Relaxed point defects in Rb2KBiO3 (P213)

Each is one defect in a periodic cell, named by the atoms that it adds and removes. Nearby atoms may have rearranged, and its site needn't be the most stable one. Unless it was free, the lattice is the bulk crystal's, which may come from another functional.

O in place of one Bi atom (Bi7K8O25Rb16, charge -1), loosely relaxed in r2SCAN:
56
Lattice="8.7837 8.7837 0 8.7837 0 -8.7837 0 8.7837 -8.7837" pbc="T T T"
Rb 9.035 9.089 -17.316
O 10.527 10.89 -15.723
Bi 15.284 15.556 -15.507
O 14.878 13.517 -15.401
O 9.131 11.05 -15.257
Rb 9.281 8.485 -13.625
O 6.624 7.203 -13.481
Rb 17.232 13.48 -13.475
Rb 13.494 13.575 -12.872
O 10.941 14.881 -12.882
Rb 12.938 8.446 -12.835
Rb 12.882 17.348 -12.843
O 13.422 11.043 -11.51
Bi 6.612 10.886 -11.088
Bi 15.458 10.915 -11.142
K 10.839 11.158 -11.061
O 7.058 4.167 -11.029
O 7.102 12.892 -11.018
O 10.426 8.548 -10.948
Bi 10.878 15.276 -10.855
Bi 10.78 6.505 -10.775
K 6.73 6.792 -10.842
O 4.139 6.644 -10.594
O 12.82 6.539 -10.359
Rb 12.807 9.171 -9.135
O 6.563 10.549 -9.05
O 15.359 10.477 -9.121
Rb 13.486 13.024 -9.078
Rb 4.545 12.825 -8.95
Rb 3.993 9.091 -8.911
O 11.041 11.589 -8.455
Rb 8.384 4.273 -8.443
Rb 9.017 9.063 -8.424
Rb 8.42 12.838 -8.44
O 10.714 2.622 -8.319
O 8.542 15.433 -7.081
O 8.666 6.655 -7.041
K 2.42 6.039 -6.67
K 11.191 6.506 -6.703
Bi 6.358 6.824 -6.703
K 6.461 2.163 -6.56
O 5.985 4.711 -6.599
O 4.281 7.728 -6.614
O 11.568 9.146 -6.549
K 6.401 10.761 -6.446
Bi 11.09 11.153 -6.423
O 9.042 11.019 -6.103
Rb 8.502 4.743 -4.829
Rb 9.092 8.414 -4.763
O 6.608 7.055 -4.607
Rb 4.7 4.823 -4.061
O 2.057 6.069 -4.011
O 4.566 2.278 -2.605
K 1.997 2.315 -2.215
O 10.445 8.52 -2.163
K 6.688 6.685 -2.054

O in place of one Bi atom (Bi7K8O25Rb16, charge -3), loosely relaxed in r2SCAN:
56
Lattice="8.7837 8.7837 0 8.7837 0 -8.7837 0 8.7837 -8.7837" pbc="T T T"
Rb 9.112 9.351 -16.909
O 14.915 13.471 -15.385
Bi 15.335 15.512 -15.448
O 8.188 10.817 -14.666
O 9.688 11.013 -14.704
O 6.613 7.02 -13.395
Rb 9.198 8.494 -13.449
Rb 17.266 13.433 -13.42
Rb 13.483 13.53 -12.876
O 10.946 14.937 -12.883
Rb 12.925 17.242 -12.936
Rb 12.856 8.422 -12.741
O 13.435 10.991 -11.512
Bi 6.878 10.828 -11.177
K 10.779 11.097 -11.23
Bi 15.467 10.875 -11.104
O 6.992 4.13 -10.978
O 10.466 8.546 -10.956
O 7.247 12.872 -11.006
Bi 10.861 15.342 -10.85
K 6.817 6.717 -10.755
Bi 10.876 6.266 -10.63
O 4.132 6.655 -10.576
O 12.983 6.555 -10.392
O 10.949 4.233 -9.554
Rb 12.74 9.105 -9.209
Rb 4.076 9.188 -9.163
Rb 13.386 12.971 -9.206
O 6.674 10.435 -9.146
O 15.349 10.453 -9.081
Rb 4.801 12.887 -9.112
Rb 9.063 8.92 -8.516
O 10.984 11.502 -8.502
Rb 8.421 12.788 -8.387
Rb 8.528 3.987 -8.281
O 8.516 6.507 -7.031
O 8.594 15.42 -7.044
K 11.074 6.275 -6.902
Bi 6.266 6.882 -6.712
K 5.863 2.278 -6.553
O 5.374 4.926 -6.647
O 4.394 8.226 -6.644
O 11.509 9.044 -6.594
K 2.759 6.14 -6.49
K 6.285 10.573 -6.53
Bi 11.032 11.065 -6.474
O 8.993 10.934 -6.115
Rb 8.53 4.609 -4.818
Rb 9.1 8.327 -4.818
O 6.564 7.054 -4.616
Rb 4.85 4.789 -3.908
O 2.184 5.651 -3.881
O 4.856 2.102 -2.868
K 2.194 2.56 -2.687
K 6.806 6.731 -2.057
O 10.461 8.598 -2.123

O in place of one Bi atom (Bi7K8O25Rb16, charge -2, atomic moments summing to 0.8 μB), loosely relaxed in r2SCAN:
56
Lattice="8.7837 8.7837 0 8.7837 0 -8.7837 0 8.7837 -8.7837" pbc="T T T"
Rb 9.099 9.324 -16.932
Bi 15.35 15.505 -15.457
O 14.936 13.465 -15.404
O 8.241 10.836 -14.686
O 9.728 10.992 -14.662
O 6.602 7.007 -13.406
Rb 9.152 8.485 -13.438
Rb 17.266 13.427 -13.411
Rb 13.475 13.522 -12.886
O 10.92 14.974 -12.898
Rb 12.926 17.24 -12.947
Rb 12.858 8.429 -12.743
O 13.435 10.965 -11.511
Bi 6.856 10.821 -11.171
K 10.79 11.077 -11.233
Bi 15.469 10.862 -11.1
O 6.988 4.116 -10.976
O 7.228 12.864 -11.015
O 10.454 8.508 -10.94
Bi 10.851 15.352 -10.856
K 6.801 6.701 -10.776
Bi 10.895 6.29 -10.656
O 4.122 6.651 -10.574
O 12.988 6.571 -10.43
O 10.915 4.312 -9.564
Rb 12.774 9.097 -9.18
Rb 4.077 9.184 -9.192
Rb 13.377 12.952 -9.216
O 6.655 10.441 -9.139
O 15.357 10.45 -9.073
Rb 4.796 12.892 -9.104
Rb 9.057 8.978 -8.529
O 10.988 11.477 -8.518
Rb 8.448 12.809 -8.41
Rb 8.491 3.974 -8.297
O 8.433 6.558 -7.117
O 8.618 15.424 -7.03
K 11.038 6.319 -6.877
O 5.416 4.92 -6.653
O 4.484 8.164 -6.671
Bi 6.279 6.852 -6.632
O 11.479 9.025 -6.598
K 5.897 2.258 -6.533
K 2.686 6.123 -6.515
K 6.339 10.653 -6.536
Bi 11.045 11.055 -6.487
O 9.009 10.945 -6.116
Rb 8.554 4.594 -4.78
Rb 9.094 8.387 -4.767
O 6.588 7.023 -4.569
Rb 4.839 4.762 -3.902
O 2.188 5.697 -3.905
O 4.828 2.101 -2.841
K 2.173 2.545 -2.672
O 10.464 8.613 -2.104
K 6.816 6.711 -2.011

Rb in place of one O atom (Bi8K8O23Rb17, charge +1), loosely relaxed in r2SCAN:
56
Lattice="8.7837 8.7837 0 8.7837 0 -8.7837 0 8.7837 -8.7837" pbc="T T T"
O 14.837 13.517 -15.468
Bi 15.224 15.546 -15.485
Bi 11.577 11.168 -15.299
O 10.701 9.244 -15.094
Rb 8.228 10.69 -15.044
Rb 17.176 13.411 -13.48
O 6.536 7.033 -13.429
Rb 9.092 8.138 -13.189
Rb 12.862 8.539 -12.904
Rb 13.515 13.404 -12.883
O 11.095 14.95 -12.892
Rb 12.929 17.267 -12.857
Bi 6.796 10.888 -11.237
O 13.518 10.87 -11.25
O 7.094 4.09 -10.962
K 10.908 11.078 -10.998
O 7.163 12.914 -11.043
Bi 15.558 10.827 -10.922
Bi 10.921 15.298 -10.873
Bi 10.947 6.387 -10.779
K 6.686 6.717 -10.836
O 10.562 8.427 -10.821
O 12.985 6.522 -10.494
O 4.144 6.591 -10.393
Rb 4.118 9.19 -9.163
O 6.728 10.399 -9.237
Rb 12.84 9.027 -9.126
Rb 4.736 12.825 -9.123
Rb 13.522 12.981 -9.107
O 15.554 10.53 -8.846
Rb 0.419 8.911 -8.73
Rb 8.664 4.24 -8.613
O 10.975 2.619 -8.548
Rb 8.449 12.903 -8.496
Rb 9.101 9.082 -8.447
O 11.082 11.631 -8.413
O 8.472 15.444 -7.079
O 8.563 6.648 -7.037
K 5.271 2.027 -6.702
Bi 6.531 6.487 -6.689
K 11.197 6.563 -6.666
K 2.239 6.597 -6.648
K 6.42 10.882 -6.632
O 6.456 4.4 -6.47
O 11.631 9.305 -6.478
Bi 10.941 11.269 -6.378
O 8.932 10.963 -6.158
O 6.555 7.042 -4.696
Rb 9.091 8.512 -4.725
Rb 8.667 4.877 -4.552
Rb 4.768 4.743 -4.045
O 2.145 6.02 -4.039
O 4.755 2.178 -2.791
K 2.151 2.369 -2.375
O 10.595 8.552 -2.253
K 6.748 6.71 -2.078

Rb in place of one O atom (Bi8K8O23Rb17, charge +3), loosely relaxed in r2SCAN:
56
Lattice="8.7837 8.7837 0 8.7837 0 -8.7837 0 8.7837 -8.7837" pbc="T T T"
Bi 15.165 15.413 -15.516
O 14.705 13.363 -15.44
Bi 11.777 11.426 -15.256
O 11.113 9.54 -15.08
O 6.555 7.011 -13.497
Rb 17.21 13.403 -13.487
Rb 9.116 8.281 -13.429
Rb 12.914 8.491 -12.864
O 11.073 14.751 -12.899
Rb 12.91 17.219 -12.86
Rb 13.629 13.461 -12.745
O 13.538 10.857 -11.267
Bi 6.705 10.834 -11.178
O 7.112 4.068 -11.029
O 7.054 12.867 -10.99
Bi 10.894 6.467 -10.92
K 6.746 6.78 -10.918
O 10.5 8.503 -10.923
Bi 15.58 10.806 -10.949
Bi 10.959 15.17 -10.867
K 10.951 11.135 -10.844
O 12.923 6.571 -10.572
O 4.192 6.551 -10.457
Rb 4.142 9.021 -9.162
O 6.641 10.344 -9.166
Rb 4.757 12.954 -9.239
Rb 12.835 9.013 -9.149
Rb 13.604 12.965 -9.076
O 15.631 10.532 -8.86
Rb 8.595 4.562 -8.833
Rb 0.36 8.753 -8.673
Rb 9.105 9.068 -8.455
Rb 8.431 12.791 -8.487
O 11.163 11.776 -8.252
O 10.848 3.016 -8.208
O 8.418 15.326 -7.132
O 8.545 6.661 -7.005
K 2.219 6.188 -6.765
K 5.275 1.923 -6.678
Bi 6.515 6.503 -6.659
K 11.18 6.631 -6.655
Rb 8.267 2.299 -6.582
K 6.509 10.759 -6.564
O 6.46 4.409 -6.489
O 11.642 9.274 -6.494
Bi 10.96 11.226 -6.265
O 8.941 10.923 -6.141
O 6.553 7.011 -4.66
Rb 9.083 8.476 -4.682
Rb 8.508 4.912 -4.419
O 2.142 6.145 -4.182
Rb 4.71 4.698 -4.062
O 4.65 2.117 -2.668
K 2.088 2.27 -2.308
O 10.574 8.426 -2.189
K 6.697 6.716 -2.043

Rb in place of one O atom (Bi8K8O23Rb17, charge -1, atomic moments summing to 1 μB), loosely relaxed in r2SCAN:
56
Lattice="8.7837 8.7837 0 8.7837 0 -8.7837 0 8.7837 -8.7837" pbc="T T T"
O 14.798 13.5 -15.489
Bi 15.176 15.53 -15.464
Bi 11.539 11.229 -15.332
O 10.589 9.337 -15.036
Rb 8.201 10.728 -14.898
Rb 17.177 13.403 -13.49
O 6.565 6.947 -13.407
Rb 9.064 8.2 -13.084
Rb 12.819 8.518 -12.933
Rb 13.489 13.371 -12.879
O 11.101 15.028 -12.946
Rb 12.966 17.264 -12.856
O 10.84 6.009 -12.723
O 13.59 10.823 -11.252
Bi 6.8 10.94 -11.292
K 10.963 11.002 -11.004
O 6.991 12.993 -11.035
O 7.148 4.064 -10.93
Bi 15.613 10.8 -10.873
Bi 10.971 15.261 -10.894
K 6.759 6.68 -10.814
Bi 10.954 6.358 -10.686
O 10.54 8.38 -10.735
O 4.229 6.564 -10.575
O 12.999 6.556 -10.488
O 6.724 10.452 -9.274
Rb 4.149 9.145 -9.204
Rb 4.723 12.81 -9.16
Rb 12.836 9.052 -9.08
Rb 13.474 13.006 -9.103
O 15.543 10.508 -8.797
O 11.026 2.525 -8.658
Rb 0.437 8.927 -8.681
Rb 8.713 4.186 -8.555
Rb 8.489 12.901 -8.559
Rb 9.076 9.113 -8.441
O 11.098 11.477 -8.428
O 8.615 6.66 -7.061
O 8.399 15.439 -7.123
K 5.269 2.116 -6.661
Bi 6.537 6.473 -6.735
K 11.222 6.546 -6.699
K 6.398 10.874 -6.668
K 2.145 6.677 -6.542
O 6.599 4.386 -6.436
O 11.634 9.285 -6.445
Bi 10.944 11.273 -6.367
O 8.909 10.993 -6.194
Rb 9.139 8.5 -4.765
O 6.562 7.096 -4.743
Rb 8.677 4.92 -4.509
Rb 4.735 4.794 -4.097
O 4.726 2.208 -2.859
K 2.142 2.325 -2.447
O 10.586 8.517 -2.23
K 6.742 6.77 -2.117

Rb in place of one O atom (Bi8K8O23Rb17, charge +2, atomic moments summing to 0.7 μB), loosely relaxed in r2SCAN:
56
Lattice="8.7837 8.7837 0 8.7837 0 -8.7837 0 8.7837 -8.7837" pbc="T T T"
Bi 15.209 15.502 -15.514
O 14.81 13.469 -15.447
O 11.046 9.129 -15.265
Bi 11.671 11.084 -15.26
O 6.55 7.079 -13.48
Rb 17.205 13.431 -13.505
Rb 9.123 8.272 -13.382
Rb 12.917 8.47 -12.869
O 11.069 14.883 -12.887
Rb 13.566 13.447 -12.828
Rb 12.911 17.257 -12.839
O 13.528 10.862 -11.302
Bi 6.722 10.868 -11.192
O 7.087 4.089 -11.035
Bi 15.565 10.825 -10.957
O 7.078 12.896 -10.981
Bi 10.892 6.459 -10.866
K 6.72 6.763 -10.918
O 10.535 8.501 -10.906
K 10.939 11.131 -10.93
Bi 10.948 15.238 -10.859
O 12.924 6.538 -10.514
O 4.183 6.55 -10.438
Rb 4.161 9.046 -9.155
O 6.697 10.355 -9.193
Rb 12.833 9.038 -9.147
Rb 4.71 12.884 -9.133
Rb 13.574 12.963 -9.071
O 15.557 10.554 -8.871
Rb 8.598 4.508 -8.804
Rb 0.355 8.801 -8.709
Rb 8.458 12.856 -8.485
Rb 9.117 9.077 -8.447
O 11.13 11.701 -8.337
O 10.739 2.806 -8.247
O 8.461 15.397 -7.104
O 8.56 6.652 -6.996
K 2.258 6.41 -6.726
K 11.202 6.607 -6.65
K 5.284 1.909 -6.646
Rb 8.26 2.247 -6.565
Bi 6.529 6.497 -6.641
K 6.475 10.862 -6.601
O 6.461 4.403 -6.472
O 11.649 9.288 -6.489
Bi 10.958 11.247 -6.323
O 8.946 10.938 -6.154
Rb 9.1 8.5 -4.681
O 6.579 7.001 -4.639
Rb 8.586 4.883 -4.443
O 2.147 6.107 -4.121
Rb 4.72 4.706 -4.04
O 4.668 2.158 -2.674
K 2.096 2.317 -2.237
O 10.607 8.498 -2.187
K 6.7 6.698 -2.023

Rb in place of one Bi atom (Bi7K8O24Rb17, charge -2), relaxed in r2SCAN:
56
Lattice="8.7837 8.7837 0 8.7837 0 -8.7837 0 8.7837 -8.7837" pbc="T T T"
Rb 9.365 9.363 -16.991
Bi 15.247 15.469 -15.486
O 14.823 13.427 -15.391
Rb 11.355 11.351 -15.002
O 8.725 11.001 -14.528
Rb 9.209 8.483 -13.575
Rb 17.254 13.446 -13.452
O 6.569 7.018 -13.441
Rb 12.838 8.427 -12.87
O 10.965 14.823 -12.931
Rb 12.905 17.253 -12.908
Rb 13.547 13.545 -12.807
O 13.422 10.964 -11.522
Bi 6.837 10.85 -11.183
K 10.779 11.042 -11.165
Bi 15.465 10.862 -11.107
O 7.024 4.122 -11.003
O 7.149 12.904 -11.023
O 10.466 8.44 -10.92
Bi 10.868 15.247 -10.889
K 6.751 6.744 -10.82
Bi 10.854 6.39 -10.733
O 4.128 6.564 -10.549
O 12.908 6.547 -10.421
Rb 12.825 9.111 -9.145
Rb 3.995 9.203 -9.088
O 6.65 10.459 -9.134
O 15.342 10.471 -9.085
Rb 4.702 12.833 -9.143
Rb 13.45 12.901 -9.099
O 11.002 3.045 -8.85
Rb 9.054 9.055 -8.515
O 10.985 11.453 -8.529
Rb 8.426 12.827 -8.462
Rb 8.486 3.995 -8.367
O 8.441 6.651 -7.107
O 8.486 15.339 -7.094
K 11.041 6.4 -6.792
O 5.861 4.833 -6.65
Bi 6.391 6.838 -6.718
K 2.374 6.31 -6.637
O 3.045 8.718 -6.57
O 11.451 9.037 -6.586
K 6.404 10.78 -6.533
Bi 11.076 11.076 -6.49
K 6.316 2.149 -6.415
O 9.037 10.981 -6.118
Rb 8.428 4.699 -4.735
O 6.55 7.148 -4.663
Rb 9.112 8.423 -4.745
Rb 4.76 4.76 -4.027
O 2.135 5.856 -3.953
O 4.833 2.134 -2.929
K 2.151 2.377 -2.475
O 10.479 8.486 -2.232
K 6.736 6.732 -2.05

Rb in place of one Bi atom (Bi7K8O24Rb17, charge -1, atomic moments summing to 0.8 μB), relaxed in r2SCAN:
56
Lattice="8.7837 8.7837 0 8.7837 0 -8.7837 0 8.7837 -8.7837" pbc="T T T"
Rb 9.32 9.286 -17.065
Bi 15.238 15.479 -15.493
O 14.805 13.437 -15.402
Rb 11.472 11.396 -14.929
O 8.81 11.025 -14.662
Rb 9.199 8.462 -13.572
O 6.573 7.042 -13.451
Rb 17.248 13.454 -13.456
Rb 12.854 8.418 -12.866
O 10.952 14.809 -12.917
Rb 12.899 17.249 -12.9
Rb 13.562 13.566 -12.791
O 13.434 10.955 -11.544
Bi 6.787 10.849 -11.156
Bi 15.475 10.858 -11.119
K 10.809 11.057 -11.121
O 7.037 4.117 -11.004
O 7.116 12.897 -11.019
O 10.464 8.455 -10.938
Bi 10.862 15.24 -10.877
Bi 10.845 6.411 -10.771
K 6.749 6.745 -10.825
O 4.121 6.568 -10.529
O 12.895 6.543 -10.445
Rb 12.836 9.101 -9.141
Rb 4.005 9.173 -9.088
O 6.629 10.462 -9.116
O 15.359 10.465 -9.093
Rb 4.685 12.843 -9.139
Rb 13.453 12.899 -9.106
O 10.993 2.978 -8.772
Rb 9.064 9.064 -8.509
O 10.996 11.463 -8.517
Rb 8.436 12.84 -8.468
Rb 8.461 4.026 -8.401
O 8.447 6.642 -7.107
O 8.479 15.357 -7.104
K 11.053 6.44 -6.765
O 5.925 4.782 -6.653
K 2.334 6.295 -6.66
Bi 6.406 6.797 -6.717
O 11.465 9.048 -6.577
K 6.313 2.123 -6.467
O 2.948 8.757 -6.544
K 6.455 10.809 -6.512
Bi 11.092 11.085 -6.481
O 9.055 10.993 -6.105
Rb 8.43 4.7 -4.726
O 6.556 7.115 -4.668
Rb 9.107 8.434 -4.733
Rb 4.741 4.746 -4.041
O 2.131 5.916 -3.999
O 4.774 2.135 -2.858
K 2.117 2.339 -2.471
O 10.474 8.483 -2.212
K 6.727 6.731 -2.051

K in place of one O atom (Bi8K9O23Rb16, charge +1), loosely relaxed in r2SCAN:
56
Lattice="8.7837 8.7837 0 8.7837 0 -8.7837 0 8.7837 -8.7837" pbc="T T T"
O 14.824 13.494 -15.463
Bi 15.211 15.521 -15.495
O 10.788 9.135 -15.268
Bi 11.576 11.098 -15.23
Rb 17.208 13.447 -13.485
O 6.543 7.051 -13.449
Rb 9.083 8.323 -13.312
Rb 12.883 8.526 -12.917
Rb 13.537 13.376 -12.867
O 11.107 14.912 -12.867
Rb 12.91 17.233 -12.806
O 13.552 10.859 -11.275
Bi 6.738 10.883 -11.228
K 10.941 11.132 -11.062
O 7.106 4.076 -10.989
O 7.081 12.911 -11.002
K 6.678 6.727 -10.872
O 10.553 8.507 -10.881
Bi 15.58 10.812 -10.903
Bi 10.909 6.468 -10.836
Bi 10.933 15.248 -10.844
O 12.941 6.544 -10.486
O 4.153 6.546 -10.353
O 6.681 10.366 -9.231
Rb 4.086 9.14 -9.109
Rb 12.828 9.085 -9.114
Rb 4.666 12.823 -9.095
Rb 13.556 12.913 -9.023
O 15.528 10.541 -8.818
Rb 8.663 4.458 -8.742
Rb 0.346 8.803 -8.729
Rb 9.112 9.113 -8.467
Rb 8.434 12.87 -8.495
O 10.796 2.72 -8.4
O 11.054 11.605 -8.45
O 8.453 15.392 -7.105
O 8.578 6.689 -7.01
K 8.375 2.191 -6.699
K 2.229 6.52 -6.692
Bi 6.554 6.463 -6.653
K 11.215 6.556 -6.637
K 6.456 10.876 -6.618
O 6.535 4.366 -6.46
O 11.688 9.313 -6.451
K 5.416 1.868 -6.444
Bi 10.998 11.281 -6.407
O 8.99 10.974 -6.136
O 6.572 7.011 -4.662
Rb 9.114 8.508 -4.705
Rb 8.66 4.826 -4.49
O 2.149 6.106 -4.089
Rb 4.735 4.745 -4.035
O 4.692 2.171 -2.781
K 2.103 2.331 -2.272
O 10.598 8.504 -2.206
K 6.706 6.703 -2.041

K in place of one O atom (Bi8K9O23Rb16, charge -1), relaxed in r2SCAN:
56
Lattice="8.7837 8.7837 0 8.7837 0 -8.7837 0 8.7837 -8.7837" pbc="T T T"
O 14.901 13.472 -15.481
Bi 15.189 15.535 -15.433
Bi 11.573 11.246 -15.317
O 10.625 9.334 -15.08
Rb 17.21 13.422 -13.486
O 6.505 6.857 -13.357
Rb 8.98 8.232 -13.193
Rb 12.839 8.533 -12.93
Rb 13.509 13.373 -12.891
O 11.07 14.947 -12.885
Rb 12.975 17.249 -12.83
O 13.531 10.863 -11.258
Bi 6.764 10.844 -11.195
K 10.889 11.059 -11.105
O 7.116 4.075 -10.961
O 7.129 12.892 -11.024
Bi 15.576 10.812 -10.938
Bi 10.917 15.27 -10.859
Bi 10.94 6.416 -10.772
K 6.692 6.684 -10.791
O 10.567 8.455 -10.835
O 12.992 6.553 -10.549
O 4.152 6.552 -10.428
Rb 12.847 9.058 -9.109
Rb 4.102 9.187 -9.133
O 6.683 10.433 -9.126
Rb 4.724 12.836 -9.111
Rb 13.503 12.929 -9.06
O 15.559 10.52 -8.86
Rb 8.686 4.335 -8.658
Rb 0.383 8.856 -8.704
O 10.909 2.562 -8.589
Rb 9.101 9.121 -8.459
O 11.024 11.518 -8.515
Rb 8.428 12.884 -8.482
O 8.438 15.43 -7.073
O 8.563 6.729 -7.036
Bi 6.508 6.543 -6.706
K 11.192 6.563 -6.652
K 2.195 6.673 -6.597
K 5.434 1.962 -6.542
K 8.394 2.081 -6.529
O 6.518 4.44 -6.542
O 11.673 9.306 -6.456
K 6.461 10.857 -6.548
Bi 11.028 11.295 -6.448
O 9.02 10.992 -6.126
O 6.568 7.014 -4.677
Rb 9.123 8.518 -4.742
Rb 8.629 4.854 -4.567
Rb 4.779 4.721 -4.07
O 2.129 6.034 -4.032
O 4.703 2.179 -2.721
K 2.11 2.339 -2.388
O 10.595 8.527 -2.233
K 6.747 6.689 -2.07

K in place of one O atom (Bi8K9O23Rb16, charge +2, atomic moments summing to 0.7 μB), relaxed in r2SCAN:
56
Lattice="8.7837 8.7837 0 8.7837 0 -8.7837 0 8.7837 -8.7837" pbc="T T T"
Bi 15.224 15.502 -15.534
O 14.826 13.475 -15.41
Bi 11.534 11.067 -15.21
O 6.538 7.179 -13.515
Rb 9.163 8.351 -13.5
Rb 17.238 13.449 -13.506
Rb 12.974 8.466 -12.907
Rb 13.567 13.444 -12.812
O 11.045 14.845 -12.841
Rb 12.855 17.225 -12.751
O 13.561 10.861 -11.378
Bi 6.684 10.855 -11.14
O 7.087 4.101 -11.018
K 6.68 6.775 -10.954
O 10.534 8.539 -10.99
K 10.952 11.146 -11.04
O 7.038 12.886 -10.959
Bi 10.912 6.505 -10.94
Bi 15.58 10.831 -10.946
O 10.567 17.225 -10.897
Bi 10.918 15.18 -10.806
O 12.933 6.565 -10.534
O 4.157 6.497 -10.39
Rb 12.814 9.095 -9.171
Rb 4.167 8.995 -9.082
O 6.66 10.38 -9.129
Rb 4.677 12.894 -9.095
Rb 13.568 12.886 -8.999
Rb 8.667 4.693 -8.903
O 15.479 10.532 -8.863
Rb 0.341 8.837 -8.624
Rb 9.124 9.109 -8.481
O 11.04 11.568 -8.455
Rb 8.437 12.843 -8.483
O 10.584 2.818 -8.184
O 8.483 15.383 -7.092
O 8.581 6.671 -6.983
K 8.173 2.534 -6.869
K 2.301 6.372 -6.777
Bi 6.549 6.513 -6.623
K 11.214 6.621 -6.602
O 2.492 9.041 -6.602
O 6.454 4.42 -6.476
K 6.483 10.87 -6.531
K 5.402 1.629 -6.412
O 11.716 9.292 -6.447
Bi 11.014 11.258 -6.411
O 9.007 10.951 -6.118
Rb 9.121 8.501 -4.658
O 6.619 6.993 -4.619
Rb 8.566 4.826 -4.429
O 2.186 6.145 -4.189
Rb 4.729 4.692 -4.044
O 4.628 2.15 -2.629
K 2.064 2.262 -2.19
K 6.712 6.703 -2.006

K in place of one Bi atom (Bi7K9O24Rb16, charge -2), relaxed in r2SCAN:
56
Lattice="8.7837 8.7837 0 8.7837 0 -8.7837 0 8.7837 -8.7837" pbc="T T T"
Rb 9.343 9.337 -17.016
Bi 15.243 15.473 -15.485
O 14.832 13.429 -15.384
K 11.246 11.24 -15.116
O 8.747 11.013 -14.529
Rb 9.219 8.495 -13.578
Rb 17.256 13.454 -13.452
O 6.568 7.027 -13.442
Rb 12.843 8.436 -12.873
O 10.971 14.832 -12.926
Rb 12.904 17.256 -12.901
Rb 13.543 13.542 -12.81
O 13.426 10.969 -11.514
Bi 6.834 10.851 -11.174
K 10.78 11.046 -11.17
Bi 15.471 10.863 -11.11
O 7.029 4.123 -11.004
O 7.151 12.904 -11.019
O 10.468 8.447 -10.916
Bi 10.87 15.244 -10.883
K 6.752 6.745 -10.821
Bi 10.854 6.397 -10.737
O 4.129 6.563 -10.543
O 12.908 6.55 -10.421
Rb 12.827 9.115 -9.146
Rb 3.996 9.21 -9.078
O 6.656 10.463 -9.125
O 15.355 10.465 -9.088
Rb 4.702 12.84 -9.135
Rb 13.457 12.9 -9.095
O 11.013 3.046 -8.834
Rb 9.059 9.058 -8.512
O 10.989 11.458 -8.526
Rb 8.426 12.829 -8.457
Rb 8.497 3.995 -8.359
O 8.446 6.656 -7.104
O 8.481 15.352 -7.102
K 11.045 6.397 -6.79
Bi 6.397 6.831 -6.716
O 5.877 4.824 -6.645
K 2.374 6.322 -6.638
O 3.043 8.73 -6.562
O 11.455 9.041 -6.582
K 6.402 10.782 -6.526
Bi 11.081 11.08 -6.486
K 6.336 2.146 -6.413
O 9.042 10.986 -6.113
Rb 8.437 4.7 -4.728
O 6.552 7.15 -4.662
Rb 9.116 8.423 -4.742
Rb 4.76 4.76 -4.026
O 2.138 5.871 -3.959
O 4.827 2.138 -2.913
K 2.15 2.378 -2.46
O 10.475 8.483 -2.218
K 6.736 6.732 -2.051

Bi in place of one O atom (Bi9K8O23Rb16, charge +1), loosely relaxed in r2SCAN:
56
Lattice="8.7837 8.7837 0 8.7837 0 -8.7837 0 8.7837 -8.7837" pbc="T T T"
Rb 9.051 9.04 -17.272
Bi 11.88 11.244 -15.578
Bi 15.139 15.359 -15.475
O 14.705 13.321 -15.447
O 10.832 9.388 -15.018
Bi 9.479 10.926 -14.076
Rb 17.149 13.289 -13.445
O 15.166 15.627 -13.425
Rb 8.912 7.864 -13.174
O 10.917 15.03 -12.907
Rb 12.886 17.233 -12.93
Rb 12.742 8.526 -12.84
Rb 13.374 13.413 -12.792
O 13.492 10.854 -11.403
Bi 6.824 10.917 -11.294
O 7.124 12.969 -11.13
Bi 15.525 10.813 -11.042
O 7.069 4.072 -10.944
K 10.934 10.966 -10.905
Bi 10.797 15.318 -10.865
Bi 10.96 6.304 -10.756
K 6.619 6.626 -10.797
O 10.48 8.308 -10.832
O 13.001 6.562 -10.577
O 4.041 6.555 -10.446
Rb 4.179 9.156 -9.405
O 6.748 10.472 -9.269
Rb 4.887 12.918 -9.31
Rb 12.898 9.036 -9.074
Rb 13.46 12.91 -9.119
O 15.439 10.444 -9
O 11.178 2.692 -8.69
Rb 8.497 4.087 -8.471
Rb 9.143 9.111 -8.497
Rb 8.51 12.852 -8.541
O 11.074 11.583 -8.416
O 8.447 6.713 -7.149
O 8.412 15.294 -7
Bi 6.406 6.821 -6.819
O 6.081 4.779 -6.687
K 11.071 6.544 -6.714
K 2.205 6.412 -6.631
K 6.611 10.772 -6.621
K 5.998 2.151 -6.536
O 11.561 9.134 -6.549
Bi 11.143 11.16 -6.405
O 9.108 11.019 -6.09
O 6.472 7.27 -4.792
Rb 8.392 5.143 -4.655
Rb 9.108 8.576 -4.714
Rb 4.752 4.78 -4.142
O 2.102 5.893 -4.019
O 4.778 2.16 -2.881
K 2.138 2.386 -2.503
K 6.739 6.839 -2.152
O 10.485 8.586 -2.128
